Relaxed structures from a DFT study of Ni on Si's site at the Si core of the basal 30° Shockley partial in SiC (P63mc)

They can include metastable forms and reference structures, such as a clean host or a free molecule. Learned potentials proposed many of the starting structures, and made any amorphous part.

The defect in the perfect supercell (C448NiSi447, charge -1, net moment 3 μB), relaxed in r2SCAN:
896
Lattice="18.6574 -20.1532 -1.5388 18.6574 20.1532 1.5388 0 0 12.3107" pbc="T T T"
Si 17.772 -17.637 0
C 17.768 -15.737 0
Si 15.993 -15.117 0
Si 21.323 -15.118 0
C 15.992 -13.226 0
C 21.323 -13.226 0
Si 14.215 -12.597 0
Si 19.546 -12.597 0
Si 24.876 -12.597 0
C 14.215 -10.701 0
C 19.546 -10.701 0
C 24.877 -10.701 0
Si 10.661 -10.078 0
Si 15.992 -10.078 0
Si 21.323 -10.079 0
Si 26.654 -10.078 0
C 10.662 -8.19 0
C 15.992 -8.189 0
C 21.323 -8.189 0
C 26.653 -8.189 0
Si 7.107 -7.557 0
Si 12.438 -7.558 0
Si 17.769 -7.559 0
Si 23.1 -7.559 0
Si 28.431 -7.558 0
C 7.111 -5.664 -0.001
C 12.439 -5.663 0
C 17.769 -5.663 0
C 23.099 -5.663 0
C 28.429 -5.664 0
Si 5.33 -5.037 0.002
Si 10.661 -5.04 0
Si 15.992 -5.04 0
Si 21.323 -5.04 0
Si 26.654 -5.04 0
Si 31.987 -5.038 0
C 10.664 -3.151 0
C 15.993 -3.151 0
C 21.323 -3.151 0
C 26.652 -3.151 0
C 31.981 -3.15 0
C 5.344 -3.15 -0.008
Si 3.55 -2.523 0.009
Si 8.884 -2.521 0
Si 14.215 -2.52 0
Si 19.546 -2.52 0
Si 24.877 -2.52 0
Si 30.208 -2.52 0
C 3.557 -0.624 0
C 8.886 -0.625 0
C 14.216 -0.625 0
C 19.546 -0.626 0
C 24.876 -0.625 0
C 30.206 -0.625 0
C 35.536 -0.624 -0.002
Si 0.006 -0.004 0.009
Si 5.326 -0.004 0.001
Si 10.66 -0.002 0
Si 15.992 -0.002 0
Si 21.323 -0.001 0
Si 26.654 -0.002 0
Si 31.986 -0.003 0.001
C 18.653 -18.255 1.546
Si 20.433 -17.637 1.537
C 15.103 -15.739 1.539
C 20.434 -15.737 1.539
Si 18.657 -15.118 1.539
C 13.326 -13.227 1.539
C 18.657 -13.226 1.539
C 23.989 -13.226 1.539
Si 16.881 -12.597 1.539
Si 22.211 -12.597 1.539
C 11.55 -10.702 1.539
C 16.88 -10.701 1.539
C 22.211 -10.701 1.539
Si 13.326 -10.078 1.539
Si 18.657 -10.079 1.539
Si 23.988 -10.078 1.539
C 7.997 -8.19 1.539
C 13.327 -8.189 1.539
C 18.657 -8.189 1.539
C 23.988 -8.189 1.539
C 29.318 -8.189 1.539
Si 9.772 -7.558 1.539
Si 15.103 -7.558 1.539
Si 20.434 -7.559 1.539
Si 25.765 -7.558 1.539
C 9.775 -5.664 1.539
C 15.104 -5.663 1.539
C 20.434 -5.663 1.539
C 25.764 -5.663 1.539
C 31.095 -5.663 1.539
Si 7.995 -5.039 1.539
Si 13.327 -5.04 1.539
Si 18.657 -5.04 1.539
Si 23.988 -5.04 1.539
Si 29.32 -5.039 1.539
C 8 -3.151 1.539
C 13.328 -3.151 1.539
C 18.658 -3.151 1.539
C 23.987 -3.151 1.539
C 29.316 -3.151 1.539
Si 6.217 -2.522 1.539
Si 11.55 -2.52 1.539
Si 16.881 -2.52 1.539
Si 22.211 -2.52 1.539
Si 27.542 -2.52 1.539
Si 32.877 -2.521 1.539
C 6.221 -0.625 1.539
C 11.551 -0.625 1.539
C 16.881 -0.625 1.539
C 22.211 -0.625 1.539
C 27.541 -0.625 1.539
C 32.871 -0.625 1.539
C 0.889 -0.538 1.539
Si 2.655 -0.005 1.539
Si 7.994 -0.003 1.539
Si 13.326 -0.002 1.539
Si 18.657 -0.001 1.539
Si 23.988 -0.001 1.539
Si 29.32 -0.002 1.539
Si 34.656 -0.006 1.539
C 2.674 1.898 1.539
C 7.997 1.888 1.539
C 13.327 1.887 1.539
C 18.658 1.887 1.539
C 23.988 1.887 1.539
C 29.318 1.887 1.539
C 34.649 1.888 1.539
Si 4.443 2.521 1.539
Si 9.772 2.518 1.539
Si 15.103 2.518 1.539
Si 20.434 2.519 1.539
Si 25.765 2.518 1.539
Si 31.097 2.517 1.539
C 4.446 4.418 1.539
C 9.774 4.413 1.539
C 15.104 4.412 1.539
C 20.434 4.412 1.539
C 25.765 4.413 1.539
C 31.095 4.413 1.539
Si 7.996 5.036 1.539
Si 13.327 5.037 1.539
Si 18.658 5.037 1.539
Si 23.988 5.037 1.539
Si 29.32 5.036 1.539
C 7.996 6.926 1.539
C 13.327 6.925 1.539
C 18.657 6.924 1.539
C 23.988 6.925 1.539
C 29.319 6.926 1.539
Si 11.55 7.557 1.539
Si 16.881 7.558 1.539
Si 22.211 7.558 1.539
Si 27.542 7.557 1.539
C 16.88 9.45 1.539
C 11.55 9.451 1.539
C 22.211 9.45 1.539
C 27.542 9.451 1.539
Si 13.327 10.076 1.539
Si 18.658 10.078 1.539
Si 23.988 10.076 1.538
C 13.326 11.963 1.539
C 18.657 11.961 1.538
C 23.99 11.96 1.538
Si 15.105 12.597 1.539
Si 20.434 12.601 1.539
C 15.103 14.489 1.539
C 20.434 14.488 1.539
Si 18.657 15.126 1.538
C 18.615 16.974 1.467
Si 16.89 17.631 1.538
Si 17.769 -17.633 3.079
C 17.767 -15.735 3.08
Si 15.992 -15.116 3.078
Si 21.322 -15.118 3.077
C 15.991 -13.226 3.078
C 21.323 -13.226 3.078
Si 14.215 -12.597 3.078
Si 19.546 -12.597 3.078
Si 24.876 -12.597 3.078
C 14.215 -10.701 3.078
C 19.546 -10.701 3.078
C 24.877 -10.701 3.078
Si 10.661 -10.078 3.078
Si 15.992 -10.078 3.078
Si 21.323 -10.078 3.078
Si 26.654 -10.078 3.078
C 10.662 -8.19 3.078
C 15.992 -8.189 3.078
C 21.323 -8.189 3.078
C 26.653 -8.189 3.078
Si 7.107 -7.557 3.078
Si 12.438 -7.558 3.078
Si 17.769 -7.559 3.078
Si 23.1 -7.558 3.078
Si 28.431 -7.558 3.078
C 7.111 -5.664 3.079
C 12.439 -5.663 3.078
C 17.769 -5.663 3.078
C 23.099 -5.663 3.078
C 28.429 -5.664 3.078
Si 5.33 -5.037 3.076
Si 10.661 -5.04 3.078
Si 15.992 -5.04 3.078
Si 21.323 -5.04 3.078
Si 26.654 -5.04 3.078
Si 31.987 -5.038 3.078
C 10.664 -3.151 3.078
C 15.993 -3.151 3.078
C 21.323 -3.151 3.078
C 26.652 -3.151 3.078
C 31.981 -3.15 3.078
C 5.344 -3.15 3.085
Si 3.55 -2.523 3.069
Si 8.884 -2.521 3.078
Si 14.215 -2.52 3.078
Si 19.546 -2.52 3.078
Si 24.877 -2.52 3.078
Si 30.208 -2.52 3.078
C 3.557 -0.624 3.078
C 8.886 -0.625 3.078
C 14.216 -0.625 3.078
C 19.546 -0.626 3.078
C 24.876 -0.625 3.078
C 30.206 -0.625 3.078
C 35.536 -0.624 3.08
Si 0.006 -0.005 3.068
Si 5.326 -0.004 3.077
Si 10.66 -0.002 3.078
Si 15.992 -0.002 3.078
Si 21.323 -0.001 3.078
Si 26.654 -0.002 3.078
Si 31.986 -0.003 3.077
C 5.333 1.889 3.078
C 10.662 1.887 3.078
C 15.992 1.887 3.078
C 21.323 1.887 3.078
C 26.653 1.887 3.078
C 31.983 1.888 3.078
Si 7.106 2.517 3.078
Si 12.438 2.518 3.078
Si 17.769 2.519 3.078
Si 23.1 2.519 3.078
Si 28.431 2.518 3.078
Si 33.764 2.516 3.078
C 7.109 4.414 3.078
C 12.439 4.413 3.078
C 17.769 4.412 3.078
C 23.1 4.412 3.078
C 28.43 4.413 3.078
Si 5.331 5.037 3.078
Si 10.661 5.037 3.078
Si 15.992 5.037 3.078
Si 21.323 5.037 3.078
Si 26.654 5.037 3.078
Si 31.985 5.036 3.078
C 10.662 6.925 3.078
C 15.992 6.925 3.078
C 21.323 6.925 3.078
C 26.653 6.925 3.078
Si 8.884 7.556 3.078
Si 14.215 7.557 3.078
Si 19.546 7.558 3.078
Si 24.876 7.557 3.078
Si 30.207 7.556 3.078
C 19.546 9.45 3.078
C 8.884 9.451 3.078
C 14.215 9.45 3.078
C 24.877 9.45 3.078
Si 10.662 10.076 3.078
Si 15.993 10.077 3.078
Si 21.322 10.078 3.078
Si 26.653 10.076 3.078
C 15.992 11.962 3.078
C 21.324 11.962 3.078
Si 12.44 12.596 3.078
Si 17.77 12.601 3.078
Si 23.101 12.595 3.078
C 17.768 14.487 3.078
C 23.108 14.478 3.078
Si 15.998 15.118 3.078
Si 21.324 15.126 3.078
C 15.989 17.003 3.078
C 21.409 16.974 3.078
Ni 19.546 17.63 3.078
C 18.656 -18.264 4.617
Si 20.433 -17.637 4.615
C 15.102 -15.739 4.617
C 20.434 -15.739 4.616
Si 18.657 -15.116 4.617
C 13.326 -13.227 4.617
C 18.658 -13.225 4.617
C 23.988 -13.227 4.617
Si 16.881 -12.597 4.617
Si 22.211 -12.597 4.616
C 11.55 -10.702 4.617
C 16.881 -10.701 4.617
C 22.211 -10.701 4.617
Si 13.326 -10.078 4.617
Si 18.658 -10.078 4.617
Si 23.988 -10.078 4.617
C 7.997 -8.19 4.617
C 13.327 -8.189 4.617
C 18.657 -8.189 4.617
C 23.988 -8.189 4.617
C 29.318 -8.189 4.617
Si 9.772 -7.558 4.617
Si 15.104 -7.558 4.617
Si 20.434 -7.558 4.617
Si 25.765 -7.558 4.617
C 9.775 -5.664 4.617
C 15.104 -5.663 4.617
C 20.434 -5.663 4.617
C 25.764 -5.664 4.616
C 31.094 -5.664 4.617
Si 7.996 -5.039 4.617
Si 13.327 -5.04 4.617
Si 18.658 -5.04 4.617
Si 23.988 -5.04 4.616
Si 29.32 -5.039 4.617
C 8.002 -3.151 4.619
C 13.328 -3.151 4.617
C 18.658 -3.151 4.616
C 23.987 -3.151 4.616
C 29.316 -3.151 4.617
Si 6.222 -2.52 4.618
Si 11.55 -2.52 4.617
Si 16.881 -2.52 4.617
Si 22.211 -2.52 4.616
Si 27.542 -2.52 4.617
Si 32.87 -2.521 4.619
C 0.888 -0.624 4.618
C 6.222 -0.624 4.617
C 11.551 -0.625 4.617
C 16.881 -0.625 4.617
C 22.211 -0.625 4.617
C 27.541 -0.625 4.617
C 32.87 -0.624 4.618
Si 2.663 -0.006 4.612
Si 7.995 -0.002 4.617
Si 13.326 -0.002 4.617
Si 18.657 -0.001 4.617
Si 23.988 -0.001 4.616
Si 29.319 -0.002 4.617
Si 34.653 -0.004 4.614
C 2.665 1.888 4.616
C 7.997 1.888 4.617
C 13.327 1.887 4.617
C 18.658 1.887 4.617
C 23.988 1.887 4.617
C 29.318 1.887 4.617
C 34.648 1.889 4.618
Si 4.44 2.516 4.615
Si 9.772 2.518 4.617
Si 15.104 2.518 4.617
Si 20.434 2.519 4.617
Si 25.765 2.518 4.617
Si 31.097 2.517 4.616
C 4.443 4.414 4.616
C 9.774 4.413 4.617
C 15.104 4.412 4.617
C 20.434 4.412 4.617
C 25.765 4.413 4.617
C 31.095 4.413 4.617
Si 7.996 5.036 4.617
Si 13.327 5.037 4.617
Si 18.658 5.037 4.617
Si 23.988 5.037 4.617
Si 29.319 5.036 4.617
C 7.996 6.926 4.617
C 13.327 6.925 4.617
C 18.657 6.924 4.617
C 23.988 6.925 4.617
C 29.319 6.926 4.617
Si 11.55 7.557 4.617
Si 16.881 7.558 4.617
Si 22.211 7.558 4.617
Si 27.542 7.557 4.617
C 16.88 9.45 4.617
C 11.55 9.451 4.617
C 22.211 9.45 4.617
C 27.542 9.451 4.617
Si 13.327 10.076 4.617
Si 18.658 10.078 4.616
Si 23.988 10.076 4.617
C 13.326 11.963 4.617
C 18.657 11.962 4.617
C 23.99 11.96 4.618
Si 15.105 12.597 4.616
Si 20.434 12.601 4.616
C 15.103 14.489 4.617
C 20.434 14.488 4.616
Si 18.656 15.126 4.617
Si 16.89 17.631 4.618
C 18.614 16.974 4.688
Si 19.54 17.631 6.146
Si 17.77 -17.636 6.155
C 17.768 -15.738 6.155
Si 15.992 -15.117 6.155
Si 21.322 -15.118 6.155
C 15.992 -13.227 6.155
C 21.323 -13.227 6.155
Si 14.215 -12.597 6.155
Si 19.546 -12.596 6.155
Si 24.876 -12.597 6.155
C 14.215 -10.701 6.155
C 19.546 -10.7 6.155
C 24.877 -10.701 6.155
Si 10.661 -10.078 6.155
Si 15.992 -10.078 6.155
Si 21.323 -10.078 6.155
Si 26.654 -10.078 6.155
C 10.662 -8.189 6.156
C 15.992 -8.189 6.155
C 21.323 -8.189 6.155
C 26.653 -8.189 6.155
Si 7.106 -7.557 6.155
Si 12.438 -7.558 6.155
Si 17.769 -7.558 6.155
Si 23.1 -7.558 6.155
Si 28.431 -7.558 6.155
C 7.109 -5.663 6.155
C 12.44 -5.663 6.156
C 17.769 -5.663 6.155
C 23.099 -5.663 6.155
C 28.429 -5.664 6.155
Si 5.328 -5.038 6.154
Si 10.662 -5.039 6.156
Si 15.992 -5.04 6.155
Si 21.323 -5.04 6.155
Si 26.654 -5.04 6.155
Si 31.984 -5.039 6.156
C 10.665 -3.151 6.156
C 15.993 -3.151 6.155
C 21.323 -3.151 6.155
C 26.651 -3.151 6.155
C 31.977 -3.151 6.157
C 5.333 -3.15 6.156
Si 3.551 -2.521 6.152
Si 8.886 -2.52 6.156
Si 14.216 -2.52 6.155
Si 19.546 -2.52 6.155
Si 24.876 -2.52 6.155
Si 30.205 -2.52 6.157
C 3.555 -0.624 6.155
C 8.887 -0.625 6.156
C 14.216 -0.625 6.155
C 19.546 -0.626 6.155
C 24.875 -0.625 6.155
C 30.205 -0.625 6.156
C 35.537 -0.625 6.156
Si 0.002 -0.004 6.152
Si 5.329 -0.003 6.155
Si 10.661 -0.002 6.156
Si 15.992 -0.002 6.155
Si 21.323 -0.001 6.155
Si 26.653 -0.002 6.155
Si 31.985 -0.003 6.155
C 5.331 1.888 6.155
C 10.662 1.887 6.156
C 15.993 1.887 6.155
C 21.323 1.887 6.155
C 26.653 1.887 6.155
C 31.983 1.888 6.156
Si 7.106 2.517 6.155
Si 12.438 2.518 6.155
Si 17.769 2.518 6.155
Si 23.1 2.518 6.155
Si 28.431 2.518 6.155
Si 33.762 2.517 6.155
C 7.108 4.413 6.155
C 12.439 4.413 6.156
C 17.769 4.412 6.155
C 23.1 4.412 6.155
C 28.43 4.413 6.155
Si 5.33 5.036 6.155
Si 10.661 5.037 6.155
Si 15.992 5.037 6.155
Si 21.323 5.037 6.155
Si 26.654 5.037 6.155
Si 31.984 5.036 6.156
C 10.662 6.925 6.155
C 15.992 6.925 6.155
C 21.323 6.925 6.155
C 26.653 6.925 6.155
Si 8.884 7.556 6.155
Si 14.215 7.557 6.155
Si 19.546 7.558 6.155
Si 24.876 7.557 6.156
Si 30.207 7.557 6.155
C 14.214 9.45 6.155
C 19.546 9.45 6.155
C 8.884 9.451 6.155
C 24.877 9.45 6.156
Si 10.662 10.075 6.155
Si 15.992 10.076 6.155
Si 21.323 10.078 6.155
Si 26.653 10.076 6.156
C 15.99 11.96 6.156
C 21.323 11.963 6.155
Si 12.439 12.596 6.155
Si 17.768 12.594 6.157
Si 23.098 12.598 6.154
C 17.765 14.478 6.161
C 23.1 14.49 6.155
Si 15.994 15.116 6.156
Si 21.319 15.119 6.151
C 15.978 17.003 6.161
C 21.324 17.004 6.156
C 18.656 -18.264 7.693
Si 20.433 -17.637 7.695
C 15.102 -15.739 7.694
C 20.434 -15.739 7.694
Si 18.657 -15.116 7.694
C 13.326 -13.227 7.694
C 18.658 -13.225 7.694
C 23.988 -13.227 7.694
Si 16.881 -12.597 7.694
Si 22.211 -12.597 7.694
C 11.55 -10.702 7.694
C 16.881 -10.701 7.694
C 22.211 -10.701 7.694
Si 13.326 -10.078 7.694
Si 18.658 -10.078 7.694
Si 23.988 -10.078 7.694
C 7.996 -8.189 7.694
C 13.327 -8.189 7.694
C 18.657 -8.189 7.694
C 23.988 -8.189 7.694
C 29.318 -8.19 7.694
Si 9.772 -7.558 7.694
Si 15.104 -7.558 7.694
Si 20.434 -7.558 7.694
Si 25.765 -7.558 7.694
C 9.774 -5.663 7.694
C 15.105 -5.664 7.694
C 20.434 -5.663 7.694
C 25.764 -5.663 7.694
C 31.093 -5.664 7.694
Si 7.995 -5.039 7.694
Si 13.327 -5.04 7.694
Si 18.658 -5.04 7.694
Si 23.988 -5.04 7.694
Si 29.318 -5.039 7.694
C 7.999 -3.15 7.694
C 13.329 -3.151 7.694
C 18.658 -3.151 7.694
C 23.987 -3.151 7.694
C 29.314 -3.151 7.694
Si 6.218 -2.52 7.694
Si 11.551 -2.52 7.694
Si 16.881 -2.52 7.694
Si 22.211 -2.52 7.694
Si 27.54 -2.52 7.694
Si 32.872 -2.521 7.694
C 0.888 -0.624 7.694
C 6.221 -0.624 7.694
C 11.552 -0.625 7.694
C 16.881 -0.625 7.694
C 22.211 -0.625 7.694
C 27.54 -0.625 7.694
C 32.871 -0.625 7.694
Si 2.665 -0.004 7.694
Si 7.995 -0.002 7.694
Si 13.327 -0.002 7.694
Si 18.657 -0.001 7.694
Si 23.988 -0.001 7.694
Si 29.319 -0.002 7.694
Si 34.652 -0.004 7.694
C 2.665 1.888 7.694
C 7.997 1.888 7.694
C 13.328 1.887 7.694
C 18.658 1.887 7.694
C 23.988 1.887 7.694
C 29.317 1.888 7.694
C 34.648 1.888 7.694
Si 4.441 2.517 7.694
Si 9.772 2.518 7.694
Si 15.104 2.518 7.694
Si 20.434 2.519 7.694
Si 25.765 2.518 7.694
Si 31.096 2.518 7.694
C 4.442 4.414 7.694
C 9.773 4.413 7.694
C 15.104 4.412 7.694
C 20.434 4.412 7.694
C 25.765 4.413 7.694
C 31.095 4.414 7.694
Si 7.995 5.036 7.694
Si 13.327 5.037 7.694
Si 18.657 5.037 7.694
Si 23.988 5.037 7.694
Si 29.319 5.037 7.694
C 7.996 6.926 7.694
C 13.327 6.925 7.694
C 18.657 6.924 7.694
C 23.988 6.925 7.694
C 29.318 6.926 7.694
Si 11.55 7.557 7.694
Si 16.881 7.557 7.694
Si 22.211 7.558 7.694
Si 27.542 7.557 7.694
C 16.881 9.45 7.694
C 11.55 9.451 7.694
C 22.211 9.451 7.694
C 27.542 9.451 7.694
Si 13.327 10.076 7.694
Si 18.658 10.076 7.695
Si 23.988 10.077 7.694
C 13.326 11.963 7.694
C 18.658 11.96 7.695
C 23.988 11.964 7.694
Si 15.104 12.596 7.694
Si 20.434 12.598 7.693
C 15.101 14.488 7.695
C 20.434 14.49 7.694
Si 18.655 15.117 7.692
C 18.658 17.003 7.703
Si 16.881 17.631 7.693
Si 17.769 -17.633 9.232
C 17.767 -15.735 9.231
Si 15.992 -15.116 9.233
Si 21.322 -15.118 9.234
C 15.991 -13.226 9.233
C 21.323 -13.226 9.233
Si 14.215 -12.597 9.233
Si 19.546 -12.597 9.233
Si 24.876 -12.597 9.233
C 14.215 -10.701 9.233
C 19.546 -10.701 9.233
C 24.877 -10.701 9.233
Si 10.661 -10.078 9.233
Si 15.992 -10.078 9.233
Si 21.323 -10.078 9.233
Si 26.654 -10.078 9.233
C 10.662 -8.189 9.233
C 15.992 -8.189 9.233
C 21.323 -8.189 9.233
C 26.653 -8.189 9.233
Si 7.106 -7.557 9.233
Si 12.438 -7.558 9.233
Si 17.769 -7.558 9.233
Si 23.1 -7.558 9.233
Si 28.431 -7.558 9.233
C 7.109 -5.663 9.233
C 12.44 -5.663 9.233
C 17.769 -5.663 9.233
C 23.099 -5.663 9.233
C 28.429 -5.664 9.233
Si 5.329 -5.038 9.234
Si 10.662 -5.04 9.233
Si 15.992 -5.04 9.233
Si 21.323 -5.04 9.233
Si 26.654 -5.04 9.233
Si 31.984 -5.039 9.233
C 10.665 -3.151 9.232
C 15.993 -3.151 9.233
C 21.323 -3.151 9.233
C 26.651 -3.151 9.233
C 31.977 -3.151 9.231
C 5.333 -3.15 9.232
Si 3.551 -2.521 9.236
Si 8.886 -2.52 9.232
Si 14.216 -2.52 9.233
Si 19.546 -2.52 9.233
Si 24.876 -2.52 9.233
Si 30.205 -2.52 9.232
C 3.555 -0.624 9.233
C 8.887 -0.625 9.233
C 14.216 -0.625 9.233
C 19.546 -0.626 9.233
C 24.875 -0.625 9.233
C 30.205 -0.625 9.233
C 35.537 -0.625 9.233
Si 0.002 -0.004 9.236
Si 5.329 -0.003 9.234
Si 10.661 -0.002 9.233
Si 15.992 -0.002 9.233
Si 21.323 -0.001 9.233
Si 26.653 -0.002 9.233
Si 31.985 -0.003 9.233
C 5.331 1.888 9.233
C 10.662 1.887 9.233
C 15.993 1.887 9.233
C 21.323 1.887 9.233
C 26.653 1.887 9.233
C 31.983 1.888 9.233
Si 7.106 2.517 9.233
Si 12.438 2.518 9.233
Si 17.769 2.518 9.233
Si 23.1 2.518 9.233
Si 28.431 2.518 9.233
Si 33.762 2.517 9.233
C 7.108 4.413 9.233
C 12.439 4.413 9.233
C 17.769 4.412 9.233
C 23.1 4.412 9.233
C 28.43 4.413 9.233
Si 5.33 5.036 9.233
Si 10.661 5.037 9.233
Si 15.992 5.037 9.233
Si 21.323 5.037 9.233
Si 26.654 5.037 9.233
Si 31.984 5.036 9.233
C 10.662 6.925 9.233
C 15.992 6.924 9.233
C 21.323 6.924 9.233
C 26.653 6.925 9.233
Si 8.884 7.556 9.233
Si 14.215 7.557 9.233
Si 19.546 7.557 9.233
Si 24.876 7.557 9.233
Si 30.207 7.557 9.233
C 19.547 9.449 9.233
C 8.884 9.451 9.233
C 14.215 9.45 9.233
C 24.877 9.451 9.233
Si 10.662 10.075 9.233
Si 15.993 10.076 9.233
Si 21.323 10.077 9.233
Si 26.653 10.076 9.233
C 15.992 11.962 9.233
C 21.323 11.964 9.233
Si 12.439 12.595 9.233
Si 17.77 12.597 9.233
Si 23.099 12.597 9.233
C 17.768 14.488 9.233
C 23.1 14.49 9.233
Si 15.992 15.114 9.233
Si 21.32 15.117 9.233
C 15.989 17.002 9.233
C 21.325 17.004 9.233
Si 19.544 17.633 9.233
C 18.653 -18.254 10.765
Si 20.433 -17.637 10.774
C 15.103 -15.739 10.772
C 20.434 -15.737 10.772
Si 18.657 -15.118 10.771
C 13.326 -13.227 10.772
C 18.657 -13.226 10.772
C 23.989 -13.226 10.771
Si 16.881 -12.597 10.772
Si 22.211 -12.597 10.772
C 11.55 -10.702 10.772
C 16.88 -10.701 10.772
C 22.211 -10.701 10.772
Si 13.326 -10.078 10.772
Si 18.657 -10.079 10.772
Si 23.988 -10.078 10.772
C 7.997 -8.19 10.772
C 13.327 -8.189 10.772
C 18.658 -8.189 10.772
C 23.988 -8.189 10.772
C 29.318 -8.189 10.772
Si 9.772 -7.558 10.772
Si 15.104 -7.558 10.772
Si 20.434 -7.559 10.772
Si 25.765 -7.558 10.772
C 9.775 -5.664 10.771
C 15.104 -5.663 10.772
C 20.434 -5.663 10.772
C 25.764 -5.664 10.772
C 31.094 -5.664 10.772
Si 7.996 -5.039 10.772
Si 13.327 -5.04 10.772
Si 18.658 -5.04 10.772
Si 23.988 -5.04 10.772
Si 29.32 -5.039 10.772
C 8.002 -3.151 10.769
C 13.328 -3.151 10.772
C 18.658 -3.151 10.772
C 23.987 -3.151 10.772
C 29.316 -3.151 10.772
Si 6.222 -2.52 10.771
Si 11.55 -2.52 10.772
Si 16.881 -2.52 10.772
Si 22.211 -2.52 10.772
Si 27.542 -2.52 10.772
Si 32.87 -2.521 10.77
C 0.888 -0.624 10.77
C 6.222 -0.624 10.771
C 11.551 -0.625 10.772
C 16.881 -0.625 10.772
C 22.211 -0.625 10.772
C 27.541 -0.625 10.772
C 32.87 -0.624 10.771
Si 2.663 -0.006 10.776
Si 7.995 -0.002 10.772
Si 13.326 -0.002 10.772
Si 18.657 -0.001 10.772
Si 23.988 -0.001 10.772
Si 29.319 -0.002 10.772
Si 34.653 -0.004 10.775
C 2.665 1.888 10.772
C 7.997 1.888 10.772
C 13.327 1.887 10.772
C 18.658 1.887 10.772
C 23.988 1.887 10.772
C 29.318 1.887 10.772
C 34.648 1.889 10.771
Si 4.44 2.516 10.773
Si 9.772 2.518 10.772
Si 15.104 2.518 10.772
Si 20.434 2.519 10.772
Si 25.765 2.518 10.772
Si 31.097 2.517 10.772
C 4.443 4.414 10.772
C 9.774 4.413 10.772
C 15.104 4.412 10.772
C 20.434 4.412 10.772
C 25.765 4.413 10.772
C 31.095 4.413 10.772
Si 7.996 5.036 10.772
Si 13.327 5.037 10.772
Si 18.657 5.037 10.772
Si 23.988 5.037 10.772
Si 29.319 5.036 10.772
C 7.996 6.926 10.772
C 13.327 6.925 10.772
C 18.657 6.924 10.772
C 23.988 6.925 10.772
C 29.319 6.926 10.772
Si 11.55 7.557 10.772
Si 16.881 7.557 10.772
Si 22.211 7.558 10.772
Si 27.542 7.557 10.772
C 16.881 9.45 10.772
C 11.55 9.451 10.772
C 22.211 9.451 10.772
C 27.542 9.451 10.772
Si 13.327 10.076 10.772
Si 18.658 10.076 10.772
Si 23.988 10.077 10.772
C 13.326 11.963 10.772
C 18.658 11.96 10.771
C 23.988 11.964 10.772
Si 15.104 12.596 10.772
Si 20.434 12.598 10.773
C 15.101 14.488 10.771
C 20.434 14.49 10.772
Si 18.655 15.117 10.774
C 18.658 17.003 10.763
Si 16.881 17.631 10.774
C 5.333 1.889 12.311
C 10.662 1.887 12.311
C 15.992 1.887 12.311
C 21.323 1.887 12.311
C 26.653 1.887 12.311
C 31.983 1.888 12.311
Si 7.106 2.517 12.311
Si 12.438 2.518 12.311
Si 17.769 2.518 12.311
Si 23.1 2.519 12.311
Si 28.431 2.518 12.311
Si 33.764 2.516 12.311
C 7.109 4.414 12.311
C 12.439 4.413 12.311
C 17.769 4.412 12.311
C 23.1 4.412 12.311
C 28.43 4.413 12.311
Si 5.331 5.037 12.311
Si 10.661 5.037 12.311
Si 15.992 5.037 12.311
Si 21.323 5.037 12.311
Si 26.654 5.037 12.311
Si 31.985 5.036 12.311
C 10.662 6.925 12.311
C 15.992 6.925 12.311
C 21.323 6.925 12.311
C 26.653 6.925 12.311
Si 8.884 7.556 12.311
Si 14.215 7.557 12.311
Si 19.546 7.558 12.311
Si 24.877 7.557 12.31
Si 30.207 7.556 12.311
C 14.214 9.45 12.311
C 19.546 9.45 12.311
C 8.884 9.451 12.311
C 24.877 9.45 12.31
Si 10.662 10.075 12.311
Si 15.992 10.076 12.311
Si 21.323 10.078 12.311
Si 26.653 10.076 12.31
C 15.99 11.96 12.31
C 21.323 11.963 12.311
Si 12.439 12.596 12.311
Si 17.768 12.594 12.309
Si 23.098 12.598 12.312
C 17.765 14.478 12.305
C 23.1 14.49 12.311
Si 15.994 15.116 12.31
Si 21.319 15.119 12.315
C 15.978 17.003 12.305
C 21.324 17.004 12.309
Si 19.54 17.631 12.32
